Relaxed surfaces of GeHf2Te2 (P-3c1)

Miller indices refer to the conventional cell with roughly a = 10.3 Å, c = 20.6 Å. A slab's termination, or an adsorbate's site, needn't be the most stable one. Unless it was free, the lattice is the bulk crystal's, which may come from another functional.

A (0001) slab (14 Ge, 28 Hf and 28 Te atoms), relaxed in r2SCAN+rVV10:
70
Lattice="10.2311 0 0 -5.1155 8.8604 0 0 0 31.9884" pbc="T T F"
Te 5.845 0.844 7.501
Te -0.73 2.11 7.499
Te 2.924 3.376 7.501
Te 6.577 4.64 7.501
Te 0 5.907 7.502
Te 3.653 7.173 7.499
Te -2.923 8.438 7.499
Hf 8.038 0.423 9.3
Hf 1.463 1.687 9.3
Hf 5.116 2.953 9.306
Hf -1.461 4.216 9.302
Hf 2.194 5.487 9.302
Hf 5.845 6.75 9.3
Hf -0.734 8.017 9.302
Ge 0 0 10.847
Ge 0.736 3.799 10.848
Ge -2.194 6.324 10.848
Ge 1.458 7.598 10.848
Ge 3.652 1.267 10.85
Ge 7.308 2.53 10.85
Ge 4.387 5.064 10.85
Hf 5.838 0.846 12.4
Hf -0.724 2.116 12.39
Hf 2.929 3.381 12.4
Hf 6.579 4.633 12.4
Hf 0 5.907 12.39
Hf 3.646 7.175 12.39
Hf -2.921 8.43 12.39
Te 8.039 0.437 14.181
Te 1.474 1.68 14.181
Te 5.116 2.953 14.212
Te -1.452 4.221 14.202
Te 2.186 5.493 14.202
Te 5.833 6.744 14.181
Te -0.734 8.007 14.202
Te 4.381 0.853 17.786
Te 0.718 2.116 17.807
Te 7.302 3.368 17.786
Te 3.664 4.64 17.786
Te 0 5.907 17.776
Te -3.642 7.181 17.807
Te 2.924 8.424 17.807
Hf 2.194 0.431 19.598
Hf 8.761 1.685 19.598
Hf 5.116 2.953 19.599
Hf 1.464 4.227 19.589
Hf -2.187 5.479 19.589
Hf 4.391 6.745 19.598
Hf 0.723 8.014 19.589
Ge 0 0 21.142
Ge 6.573 1.262 21.14
Ge 2.922 2.537 21.14
Ge -0.729 3.797 21.138
Ge 5.852 5.062 21.14
Ge 2.192 6.331 21.138
Ge -1.463 7.593 21.138
Hf 4.382 0.843 22.686
Hf 0.73 2.11 22.689
Hf 7.31 3.373 22.686
Hf 3.655 4.644 22.686
Hf 0 5.907 22.683
Hf -3.653 7.173 22.689
Hf 2.923 8.437 22.689
Te 2.192 0.423 24.489
Te 8.769 1.687 24.489
Te 5.116 2.953 24.487
Te 1.462 4.221 24.487
Te -2.191 5.484 24.487
Te 4.386 6.75 24.489
Te 0.73 8.016 24.487
